Relaxed structures: LaScO3/LaYO3 on PbZrO3(001)

Each layer is strained to the substrate's lattice, and an alloy is one ordered cell. In a superlattice, the layers' middles were held while the interfaces relaxed.

Bulk LaScO3, strained in its (001) plane, started from a⁻a⁻c⁻ tilts (LaScO3), relaxed in r2SCAN:
{"group": "C2/c", "cell": {"a": 9.852, "b": 5.846, "c": 5.846, "beta": 125.76}, "sites": [["La", "4e", 0, 0.2429, 0.25], ["O", "4e", 0, 0.1645, 0.75], ["O", "8f", 0.2114, 0.446, 0.658], ["Sc", "4c", 0.25, 0.25, 0]]}

Bulk LaYO3, strained in its (001) plane, started from a⁻a⁻c⁺ tilts (LaYO3), relaxed in r2SCAN:
{"group": "Pnma", "cell": {"a": 5.846, "b": 8.755, "c": 5.846}, "sites": [["La", "4c", 0.0459, 0.75, 0.4813], ["O", "4c", 0.0528, 0.25, 0.1261], ["O", "8d", 0.1971, 0.0729, 0.6972], ["Y", "4a", 0, 0, 0]]}

Bulk LaYO3, strained in its (001) plane, started from a⁻a⁻c⁻ tilts (LaYO3), relaxed in r2SCAN:
{"group": "Imma", "cell": {"a": 5.846, "b": 8.858, "c": 5.846}, "sites": [["La", "4e", 0, 0.25, 0.4711], ["O", "4e", 0, 0.25, 0.8665], ["O", "8g", 0.25, 0.0825, 0.25], ["Y", "4a", 0, 0, 0]]}

A superlattice of the two layers (24 La, 72 O, 11 Sc and 13 Y atoms), relaxed in r2SCAN:
120
Lattice="5.846 0 0 0 5.846 0 0 0 50.3891" pbc="T T T"
O 4.129 1.094 0.421
O 4.751 4.096 0.413
O 0.621 0.214 1.954
La 5.806 2.649 2
O 2.303 3.147 2.018
La 2.983 5.596 2.014
O 4.138 1.19 3.57
O 4.648 4.111 3.573
Sc 2.924 2.923 3.993
Sc 0.016 5.838 3.973
O 1.216 1.718 4.406
O 1.723 4.651 4.416
La 2.883 0.247 5.986
O 3.519 2.718 5.985
La 0.048 3.172 5.981
O 5.26 5.64 5.975
O 1.203 1.732 7.561
O 1.72 4.655 7.561
Sc 0 0 7.977
Sc 2.923 2.923 7.977
O 4.126 1.191 8.392
O 4.643 4.114 8.392
O 0.592 0.204 9.971
La 5.8 2.675 9.971
O 2.331 3.127 9.971
La 2.969 5.598 9.971
O 4.126 1.191 11.55
O 4.643 4.114 11.55
Sc 0 0 11.965
Sc 2.923 2.923 11.965
O 1.203 1.732 12.38
O 1.72 4.655 12.38
La 2.877 0.248 13.959
O 3.515 2.719 13.959
La 0.046 3.171 13.959
O 5.254 5.642 13.959
O 1.199 1.732 15.545
O 1.724 4.655 15.544
Sc 2.927 2.918 15.953
Sc 5.843 5.841 15.953
O 4.119 1.179 16.359
O 4.65 4.102 16.359
La 5.812 2.67 17.938
O 2.34 3.12 17.949
La 2.959 5.59 17.938
O 0.581 0.195 17.95
O 4.131 1.191 19.508
O 4.635 4.114 19.506
Sc 2.949 2.918 19.949
Sc 5.822 5.843 19.949
O 1.216 1.714 20.345
O 1.704 4.637 20.347
La 2.849 0.257 21.896
La 0.076 3.182 21.896
O 3.583 2.677 21.952
O 5.184 5.598 21.952
O 1.125 1.807 23.477
O 1.794 4.728 23.474
Y 0.027 0.013 24.135
Y 2.896 2.936 24.134
O 4.081 1.168 24.749
O 4.685 4.093 24.751
O 0.75 0.326 26.316
La 5.722 2.669 26.303
O 2.172 3.249 26.317
La 3.048 5.591 26.303
O 4.088 1.174 27.849
O 4.681 4.097 27.849
Y 0.004 0.01 28.5
Y 2.919 2.933 28.5
O 1.163 1.77 29.152
O 1.76 4.693 29.152
La 2.812 0.273 30.693
O 3.662 2.619 30.69
La 0.111 3.196 30.693
O 5.107 5.542 30.69
O 1.153 1.771 32.241
O 1.77 4.694 32.241
Y 0 0 32.879
Y 2.923 2.923 32.879
O 4.076 1.152 33.517
O 4.693 4.075 33.517
O 0.737 0.308 35.068
La 5.737 2.655 35.068
O 2.186 3.231 35.068
La 3.032 5.578 35.068
O 4.076 1.152 36.618
O 4.693 4.075 36.618
Y 0 0 37.257
Y 2.923 2.923 37.257
O 1.153 1.771 37.895
O 1.77 4.694 37.895
La 2.814 0.268 39.445
O 3.66 2.615 39.445
La 0.109 3.191 39.445
O 5.109 5.538 39.445
O 1.154 1.767 40.992
O 1.766 4.693 40.993
Y 0.002 0.001 41.639
Y 2.917 2.924 41.634
O 4.083 1.163 42.279
O 4.681 4.085 42.281
O 0.74 0.312 43.835
La 5.716 2.656 43.83
O 2.166 3.235 43.818
La 3.038 5.58 43.823
O 4.08 1.158 45.366
O 4.67 4.088 45.378
Y 0.001 0.001 46.029
Y 2.894 2.916 45.998
O 1.146 1.762 46.691
O 1.757 4.683 46.691
O 3.635 2.622 48.148
La 2.814 0.245 48.238
La 0.085 3.187 48.249
O 5.135 5.56 48.237
O 1.111 1.708 49.822
O 1.69 4.707 49.806
Y 2.947 2.914 50.277
Sc 5.818 5.832 50.292
